Relaxed surfaces of CaNiSi2 (Cmcm)

Miller indices refer to the conventional cell with roughly a = 4.0 Å, b = 16.7 Å, c = 4.0 Å. A slab's termination, or an adsorbate's site, needn't be the most stable one. Unless it was free, the lattice is the bulk crystal's, which may come from another functional.

A (131) slab (10 Ca, 10 Ni and 20 Si atoms), relaxed in r2SCAN:
40
Lattice="5.6432 0 0 -1.2122 9.3899 0 0 0 26.5099" pbc="T T F"
Ni 2.291 0.029 7.911
Si 1.057 4.066 7.879
Ca 5.203 1.31 7.962
Ca 3.889 5.05 8.216
Si -0.526 7.869 8.347
Si 2.648 7.876 8.354
Si 2.408 2.271 8.452
Ni 1.058 6.213 8.787
Ni 3.846 8.432 10.22
Si 3.781 2.884 10.386
Ca 2.262 0.052 10.599
Si -0.426 6.625 10.602
Si 2.399 6.64 10.655
Ca 0.962 3.881 10.913
Si 5.099 1.072 11.133
Ni 3.775 4.959 11.396
Ni 0.892 7.012 12.454
Si 0.845 1.618 12.946
Ca 3.745 8.062 13.098
Si 2.293 5.352 13.241
Si -0.551 5.307 13.269
Ca 3.64 2.597 13.412
Si 0.897 9.041 13.564
Ni 0.849 3.647 14.056
Ni 3.61 5.7 15.114
Si 3.498 0.197 15.377
Ca 0.779 6.778 15.596
Ca 0.692 1.217 15.91
Si 2.168 4.034 15.908
Si 4.986 4.019 15.855
Si 3.604 7.775 16.124
Ni 3.539 2.227 16.29
Ni 0.684 4.446 17.723
Si -0.666 8.388 18.058
Si 2.268 2.79 18.163
Si 4.737 2.783 18.156
Ca 3.496 5.609 18.294
Ca 2.182 9.349 18.548
Ni 0.663 1.24 18.599
Si 0.685 6.593 18.631

A (110) slab (6 Ca, 6 Ni and 12 Si atoms), relaxed in r2SCAN:
24
Lattice="3.8956 0 0 0 8.6292 0 0 0 26.0657" pbc="T T F"
Ca 0.974 2.908 7.599
Si 2.922 5.085 8.235
Ni 0.974 6.185 8.481
Si 0.974 8.465 8.578
Si 2.922 1.134 9.054
Ni 2.922 3.322 9.795
Si 0.974 4.556 10.137
Ca 2.922 6.968 10.602
Ca 0.974 1.723 11.423
Si 2.922 4.064 12.036
Ni 0.974 5.262 12.349
Si 0.974 7.472 12.888
Si 2.922 0.192 13.178
Ni 2.922 2.401 13.717
Si 0.974 3.6 14.03
Ca 2.922 5.94 14.642
Ca 0.974 0.696 15.464
Si 2.922 3.108 15.929
Ni 0.974 4.341 16.271
Si 0.974 6.53 17.011
Si 2.922 7.828 17.488
Ni 2.922 1.479 17.585
Si 0.974 2.578 17.831
Ca 2.922 4.755 18.466

A (192) slab (18 Ca, 18 Ni and 36 Si atoms), relaxed in r2SCAN:
72
Lattice="9.0474 0 0 -1.5122 11.5273 0 0 0 25.8721" pbc="T T F"
Ca 0.773 6.764 7.723
Si 3.459 5.431 7.767
Si 5.879 10.489 7.765
Ca 6.907 1.888 7.85
Ni -1.169 11.461 8.009
Si 4.35 3.357 8.059
Si 0.249 9.741 8.129
Ni 7.297 8.809 8.157
Si 2.485 9.19 8.8
Si -0.266 4.064 8.903
Ca 6.199 5.703 8.939
Ca 3.267 0.685 9.035
Ni 4.196 10.685 9.135
Si 0.551 1.903 9.21
Ni 3.432 7.134 9.2
Si 5.239 8.601 9.262
Si -1.028 7.898 10.074
Si 5.173 3.077 10.265
Ca 2.418 4.329 10.344
Ni -0.203 5.783 10.42
Ni 0.723 9.411 10.377
Ca 7.1 10.863 10.533
Si 5.9 0.828 10.593
Si 1.572 7.312 10.642
Si 4.268 6.687 11.288
Ni 6.081 8.183 11.437
Si 1.413 1.716 11.481
Ca 7.814 3.15 11.657
Ca 3.422 9.647 11.714
Si 7.006 6.129 11.839
Ni 5.16 4.671 11.897
Si 0.749 11.071 11.861
Si 0.591 5.465 12.586
Si 6.814 0.529 12.779
Ni 2.413 6.938 12.756
Ca 4.101 1.925 12.873
Ca -0.251 8.395 12.999
Ni 1.437 3.383 13.116
Si 6.084 9.792 13.093
Si 3.259 4.856 13.286
Si 5.891 4.192 14.033
Ni 7.738 5.65 13.975
Si 1.589 10.778 14.011
Ca 0.429 0.674 14.158
Ca 5.084 7.17 14.215
Ni 6.817 2.138 14.435
Si 2.437 8.605 14.391
Si -0.417 3.634 14.584
Si 2.278 3.009 15.231
Si 6.997 9.493 15.279
Ca 4.286 10.985 15.339
Ni 3.127 0.91 15.496
Ni 4.053 4.538 15.452
Ca 1.432 5.991 15.528
Si 7.725 7.244 15.607
Si 4.878 2.423 15.798
Si 7.658 1.719 16.61
Ni 0.418 3.186 16.672
Si 3.299 8.418 16.662
Ni 7.19 11.163 16.737
Ca 0.583 9.636 16.837
Ca 6.699 4.618 16.933
Si 4.116 6.257 16.969
Si 1.365 1.131 17.072
Si 3.602 0.58 17.743
Ni 5.601 1.512 17.715
Si -0.5 6.964 17.813
Ni 3.507 10.387 17.863
Ca 5.991 8.433 18.022
Ca 3.077 3.557 18.149
Si 0.392 4.89 18.105
Si 5.506 11.359 18.107

A (111) slab (16 Ca, 16 Ni and 32 Si atoms), relaxed in r2SCAN:
64
Lattice="8.6292 0 0 -1.9318 11.1198 0 0 0 26.142" pbc="T T F"
Si 4.624 1.275 7.828
Si 3.088 10.032 7.797
Si 0.282 4.979 8.336
Ca 1.808 2.377 8.394
Ca 0.845 7.954 8.408
Si -0.867 10.476 8.359
Ni 1.237 10.912 8.792
Ni 2.415 5.401 8.956
Ca 5.851 5.926 9.129
Ni 4.222 8.648 9.144
Ni 5.32 2.95 9.158
Ca 7.041 0.43 9.309
Si 7.561 3.418 9.385
Si 6.498 8.838 9.358
Si 4.069 1.375 10.309
Si 3.637 4.101 10.291
Si 3.085 7.071 10.338
Si 2.596 9.83 10.33
Si -0.797 7.759 11.049
Si 0.197 2.219 11.075
Ca 0.792 5.182 11.298
Ca -0.224 10.724 11.339
Ni 2.418 2.568 11.48
Ni 1.41 8.223 11.49
Ni 4.289 5.788 11.848
Ni 5.245 0.24 11.928
Ca 5.941 3.195 12.065
Ca 4.985 8.795 12.073
Si 6.528 6.153 12.196
Si 7.489 0.633 12.298
Si 3.104 4.198 13.029
Si 2.636 7.012 13.008
Si 3.594 1.463 13.113
Si 2.13 9.769 13.134
Si -0.792 5.028 13.844
Si -1.763 10.628 13.946
Ca 0.756 2.466 14.077
Ca -0.22 7.985 14.069
Ni 1.453 5.421 14.214
Ni 0.476 10.993 14.294
Ni 4.28 3.093 14.662
Ni 3.355 8.558 14.652
Ca 5.905 0.479 14.844
Ca 4.989 6.057 14.802
Si 6.501 3.442 15.067
Si 5.563 9.022 15.093
Si 2.629 4.286 15.833
Si 2.17 6.951 15.812
Si 1.681 9.71 15.804
Si 3.06 1.56 15.851
Si 7.765 2.243 16.757
Ca -0.344 5.231 16.833
Si 6.897 7.943 16.784
Ni 1.377 2.711 16.984
Ni 0.543 8.133 16.998
Ca -1.085 10.855 17.013
Ni 4.283 0.26 17.186
Ni 3.529 5.868 17.349
Ca 4.889 3.284 17.748
Ca 3.921 8.827 17.734
Si 6.416 0.682 17.806
Si 5.633 6.305 17.783
Si 2.073 4.386 18.314
Si 1.677 6.748 18.345

A (241) slab (14 Ca, 14 Ni and 28 Si atoms), relaxed in r2SCAN:
56
Lattice="8.7962 0 0 -2.503 9.1309 0 0 0 26.5108" pbc="T T F"
Ca 1.688 4.667 7.823
Ni 5.046 0.817 7.898
Si 4.254 6.236 8.091
Si 3.439 2.295 8.173
Si 2.494 7.699 8.245
Ca 7.726 0.022 8.698
Si 6.051 2.619 8.88
Ni 4.37 4.185 9.054
Ni 1.635 1.57 9.277
Ca 6.926 5.549 9.292
Si -0.185 2.929 9.546
Si 0.78 6.879 9.673
Si -0.938 8.504 9.926
Si 2.666 3.344 10.419
Ca 4.303 0.648 10.535
Ni 0.81 4.761 10.617
Ni 6.985 2.118 10.942
Ca 3.492 6.229 11.047
Si 5.296 3.665 11.152
Si 6.204 7.597 11.414
Si 6.997 0.048 11.782
Si -0.856 3.983 11.983
Ca 0.881 1.458 12.126
Ni 6.223 5.476 12.344
Ni 3.581 2.965 12.519
Ca 0.069 6.931 12.665
Si 1.765 4.37 12.772
Si 2.736 8.283 13.099
Si 3.557 0.848 13.412
Si 4.528 4.761 13.739
Ca 6.224 2.2 13.846
Ni 2.712 6.165 13.992
Ni 0.07 3.655 14.167
Ca 5.412 7.673 14.384
Si 7.149 5.148 14.528
Si -0.703 9.083 14.729
Si 0.089 1.534 15.097
Si 0.997 5.466 15.359
Ca 2.801 2.902 15.464
Ni -0.691 7.013 15.569
Ni 5.483 4.37 15.894
Ca 1.99 8.483 15.976
Si 3.627 5.787 16.091
Si 7.231 0.627 16.585
Si 5.513 2.252 16.838
Si 6.478 6.202 16.964
Ca -0.633 3.582 17.219
Ni 4.658 7.56 17.234
Ni 1.923 4.946 17.457
Si 0.242 6.512 17.631
Ca -1.433 9.109 17.813
Si 3.799 1.432 18.266
Si 2.854 6.836 18.338
Si 2.039 2.895 18.42
Ni 1.247 8.314 18.613
Ca 4.605 4.464 18.688

A (121) slab (16 Ca, 16 Ni and 32 Si atoms), relaxed in r2SCAN:
64
Lattice="5.6432 0 0 0.2648 17.6906 0 0 0 26.2684" pbc="T T F"
Ca 1.087 8.636 7.822
Ni 3.833 7.296 7.899
Si 3.936 9.521 8.146
Si 3.763 2.16 8.674
Si 2.209 5.967 8.678
Si 5.384 5.957 8.681
Ca 0.969 3.175 8.907
Ca 2.53 17.152 9.132
Ni 5.257 15.878 9.249
Ni 3.793 4.403 9.272
Si 5.124 0.477 9.494
Si 5.248 10.573 9.794
Si 1.162 14.397 9.91
Si 3.653 14.407 9.902
Ca 2.434 11.604 10.153
Ni 0.929 6.77 10.43
Ni 5.223 12.809 10.51
Ca 3.762 7.839 10.655
Si 0.944 8.938 10.937
Si 2.343 5.075 11.043
Si 5.091 5.103 11.107
Si 0.85 1.36 11.312
Ca 3.683 2.411 11.69
Ni 2.373 15.19 11.674
Ca 5.221 16.265 11.928
Ni 0.86 3.582 12.117
Si 0.887 13.517 12.334
Si 3.79 13.509 12.291
Si 2.392 17.319 12.281
Si 2.318 9.772 12.664
Ni 3.597 5.687 12.896
Ca 5.124 10.821 12.94
Ca 0.784 6.87 13.328
Ni 2.311 12.004 13.373
Si 3.59 7.918 13.604
Si 5.021 4.173 13.934
Si 3.516 0.372 13.987
Si 2.118 4.182 13.977
Ni 5.048 14.109 14.151
Ca 0.687 1.425 14.34
Ni 3.535 2.5 14.594
Ca 2.225 15.28 14.578
Si 5.058 16.33 14.957
Si 0.817 12.588 15.161
Si 3.565 12.615 15.225
Si 4.964 8.753 15.331
Ca 2.146 9.852 15.613
Ni 0.685 4.882 15.759
Ni 4.979 10.921 15.839
Ca 3.474 6.087 16.115
Si 2.255 3.284 16.366
Si 4.746 3.294 16.358
Si 0.66 7.118 16.475
Si 0.784 17.214 16.774
Ni 0.651 1.813 17.02
Ni 2.115 13.287 16.997
Ca 3.378 0.539 17.137
Ca 4.939 14.516 17.362
Si 0.524 11.734 17.587
Si 3.699 11.724 17.59
Si 2.145 15.53 17.595
Si 1.972 8.17 18.123
Ca 4.821 9.054 18.446
Ni 2.075 10.394 18.369

A (132) slab (14 Ca, 14 Ni and 28 Si atoms), relaxed in r2SCAN:
56
Lattice="9.0474 0 0 -3.5199 8.7892 0 0 0 26.3473" pbc="T T F"
Si 4.922 1.608 7.539
Ca -0.438 7.967 7.586
Si 6.868 5.251 7.896
Ni 5.168 3.768 8.207
Ca 7.757 2.37 8.529
Ni 2.042 6.268 8.487
Si 0.121 5.115 8.605
Si 2.362 8.597 8.667
Si 1.453 1.291 9.149
Ca 5.053 7.395 9.133
Si 3.415 4.722 9.341
Ni 1.41 3.582 9.726
Ni -1.472 6.18 9.906
Si 5.927 4.539 10.212
Ca 4.105 1.971 10.401
Si -1.36 8.334 10.524
Si 6.787 0.627 10.82
Si -0.521 4.327 10.966
Ca 1.353 6.849 10.981
Ni 4.126 5.447 11.421
Ni 6.789 2.852 11.504
Si 2.316 4.024 11.85
Ca 0.406 1.551 12.01
Si 4.091 7.622 12.139
Si 3.097 0.177 12.579
Si 4.977 3.734 12.749
Ca -2.283 6.305 12.688
Ni 0.416 4.815 13.036
Ni 3.104 2.392 13.311
Si 7.59 3.473 13.598
Ca 5.803 0.901 13.66
Si 0.423 7.03 13.768
Si 4.956 8.374 14.209
Ca 3.114 5.656 14.338
Si 1.204 3.182 14.497
Ni 5.778 4.354 14.844
Ni -0.607 1.76 14.926
Ca 2.167 0.358 15.366
Si 4.041 2.88 15.382
Si 5.78 6.58 15.527
Si 1.36 7.662 15.824
Ca -0.585 5.236 15.946
Si 6.64 2.667 16.135
Ni 4.992 1.027 16.441
Ni 2.11 3.625 16.621
Si 0.105 2.484 17.006
Si 2.067 5.916 17.198
Ca 3.994 8.601 17.214
Si 3.399 2.091 17.742
Si -2.362 7.399 17.68
Ca 4.81 4.837 17.818
Ni 1.478 0.939 17.861
Ni 7.399 3.438 18.14
Si 5.699 1.955 18.451
Si -1.402 5.599 18.809
Ca 0.438 8.029 18.761

A (001) slab (6 Ca, 6 Ni and 12 Si atoms), relaxed in r2SCAN:
24
Lattice="4.0829 0 0 -2.0414 8.3842 0 0 0 24.759" pbc="T T F"
Si 2.041 0.626 7.448
Ca 2.041 6.572 7.352
Ni 2.041 2.95 7.501
Si 0 4.046 7.518
Si 2.041 4.181 9.406
Ni 0 5.409 9.379
Si 0 7.732 9.39
Ca 0 1.741 9.451
Si 2.041 0.672 11.404
Ni 2.041 2.995 11.39
Si 0 4.19 11.389
Ca 2.041 6.581 11.395
Ca 0 1.803 13.364
Si 2.041 4.195 13.37
Ni 0 5.389 13.369
Si 0 7.713 13.355
Ca 2.041 6.643 15.308
Si 2.041 0.653 15.369
Ni 2.041 2.975 15.38
Si 0 4.203 15.353
Si 2.041 4.338 17.241
Ni 0 5.435 17.258
Si 0 7.758 17.311
Ca 0 1.812 17.407

A (061) slab (10 Ca, 10 Ni and 20 Si atoms), relaxed in r2SCAN:
40
Lattice="4.0829 0 0 -2.0414 14.3832 0 0 0 25.2192" pbc="T T F"
Ca 2.041 4.582 7.747
Si 2.039 14.332 7.691
Ni -0.001 2.209 7.786
Si 0 6.866 8.144
Si -0.002 9.157 8.199
Ca 2.04 11.36 8.224
Si 2.041 1.562 8.482
Ni -0.002 13.667 8.546
Si -0.001 3.189 9.774
Ni -0.001 5.475 9.905
Ca 2.041 7.78 10.147
Si 0 9.964 10.413
Si -0.002 12.338 10.361
Ca -0.001 0.216 10.657
Ni 2.041 2.451 10.702
Si 2.04 4.744 10.806
Si 0 6.417 12.006
Ni 0 8.694 12.326
Ca 2.042 10.969 12.409
Si 2.041 1.194 12.622
Si 0.001 13.189 12.597
Ca 0 3.414 12.81
Ni 2.041 5.689 12.893
Si 2.042 7.966 13.213
Si 0.001 9.64 14.413
Ni 0.001 11.932 14.517
Ca 2.042 14.168 14.562
Si 2.041 4.419 14.806
Si 2.043 2.045 14.858
Ca 0 6.604 15.073
Ni 2.042 8.908 15.314
Si 2.042 11.194 15.445
Ni 2.043 0.716 16.673
Si 0.001 12.822 16.737
Ca 0.002 3.023 16.995
Si 2.043 5.226 17.021
Si 2.041 7.517 17.075
Ni 2.042 12.174 17.433
Si 0.002 0.051 17.528
Ca 0 9.801 17.472

A (133) slab (18 Ca, 18 Ni and 36 Si atoms), relaxed in r2SCAN:
72
Lattice="10.3828 0 0 3.1579 10.6304 0 0 0 26.2013" pbc="T T F"
Si 7.151 6.84 7.513
Ca 4.098 7.234 7.562
Si 11.215 7.3 7.869
Ni 9.052 7.978 8.063
Si 4.89 9.982 8.74
Ca 12.116 10.172 8.673
Ni 3.96 4.338 8.804
Ca 9.287 5.065 8.795
Si 1.969 5.386 8.829
Si 6.108 5.272 8.869
Si 8.899 10.109 8.924
Ni 3.684 0.428 9.254
Ca 6.52 2.411 9.825
Si 9.814 2.255 9.868
Ni 12.363 7.48 9.857
Si 3.419 2.556 10.038
Si 10.108 8.059 10.09
Ni 1.338 3.651 10.216
Ca 6.951 8.163 10.208
Si 3.895 8.575 10.299
Ni 10.042 10.23 10.948
Si 7.263 5.271 11.045
Si 11.323 5.839 11.142
Ca 4.097 5.58 11.175
Si 4.673 0.348 11.283
Ca 1.485 0.68 11.43
Si 8.697 0.945 11.471
Ni 9.153 6.582 11.577
Ni 4.359 2.518 12.138
Si 2.219 3.458 12.394
Si 4.945 8.445 12.397
Ca 9.464 3.748 12.503
Ca 12.113 8.66 12.499
Si 8.987 8.767 12.489
Si 6.203 3.794 12.582
Ni 6.848 9.695 12.941
Ni 1.876 5.643 13.261
Si 9.746 0.914 13.619
Ca 6.485 0.96 13.699
Si 10.12 6.571 13.713
Ca 6.994 6.678 13.702
Si 3.347 1.249 13.807
Si 3.779 6.893 13.804
Ni 1.207 2.19 14.063
Ni 9.953 8.756 14.624
Si 7.252 3.763 14.73
Ca 4.082 4.027 14.771
Si 11.276 4.359 14.918
Ca 4.628 9.758 15.026
Si 7.784 9.5 15.059
Si 11.844 10.067 15.156
Ni 9.065 5.108 15.254
Si 4.829 6.763 15.902
Ni 4.228 1.056 15.986
Ca 12.156 7.175 15.994
Si 8.999 7.279 16.111
Si 2.147 2.152 16.163
Si 6.135 2.452 16.333
Ni 6.744 7.858 16.345
Ca 9.429 2.297 16.376
Ni 1.882 4.28 16.947
Si 10.208 5.229 17.277
Si 12.999 10.066 17.333
Ni 1.606 0.37 17.397
Si 6.755 9.952 17.372
Ca 9.82 10.273 17.406
Ca 6.991 5.166 17.528
Si 3.835 5.356 17.461
Ni 10.055 7.36 18.138
Si 7.892 8.038 18.333
Ca 4.626 8.104 18.639
Si 11.956 8.498 18.689

A (121) slab (16 Ca, 16 Ni and 32 Si atoms), relaxed in r2SCAN:
64
Lattice="5.6432 0 0 0.2648 17.6906 0 0 0 25.6987" pbc="T T F"
Si 5.192 10.461 7.769
Si 3.807 14.194 7.822
Ca 2.348 11.57 7.984
Ca 3.722 7.84 8.249
Ni 0.835 6.507 8.431
Ni 5.19 12.621 8.479
Si 0.923 8.788 8.619
Si 0.837 1.411 8.977
Si 2.448 5.14 9.07
Si 4.835 5.139 9.077
Ni 2.402 15.144 9.231
Ca 3.671 2.351 9.251
Ca 5.283 16.287 9.402
Ni 0.831 3.642 9.666
Si 2.427 17.375 9.787
Si 0.935 13.525 10.041
Si 3.698 13.441 10.142
Si 2.275 9.713 10.421
Ca 5.099 10.775 10.806
Ni 3.591 5.926 10.881
Ca 0.771 6.986 11.104
Ni 2.237 11.901 11.101
Si 2.138 4.226 11.539
Si 4.982 4.205 11.473
Si 3.592 8.073 11.469
Si 3.56 0.411 11.587
Ni 5.109 14.104 11.819
Ca 0.72 1.484 11.956
Ca 2.298 15.301 12.177
Ni 3.538 2.614 12.424
Si 5.122 16.295 12.491
Si 3.574 12.598 12.837
Si 0.857 12.591 12.862
Si 4.952 8.894 13.207
Ni 0.628 4.885 13.274
Ca 2.133 9.888 13.522
Ca 3.446 6.014 13.743
Ni 4.965 11.084 13.88
Si 0.606 7.087 14.112
Si 2.028 3.273 14.16
Si 4.828 3.293 14.225
Si 0.839 17.116 14.23
Ca 3.395 0.512 14.595
Ni 2.194 13.288 14.598
Ni 0.576 1.572 14.817
Ca 4.975 14.414 14.892
Si 2.156 15.476 15.278
Si 0.733 11.748 15.556
Si 3.496 11.663 15.658
Si 2.004 7.814 15.911
Ni 3.335 3.856 16.033
Ca 4.791 8.901 16.296
Ca 0.495 5.148 16.447
Ni 2.029 10.044 16.467
Si 1.718 2.358 16.629
Si 4.974 2.359 16.621
Si 3.329 6.087 16.722
Si 3.508 16.401 17.079
Ni 4.884 12.568 17.219
Ni 3.332 0.991 17.268
Ca 0.709 17.348 17.449
Ca 2.083 13.619 17.714
Si 0.624 10.995 17.876
Si 4.882 14.728 17.93
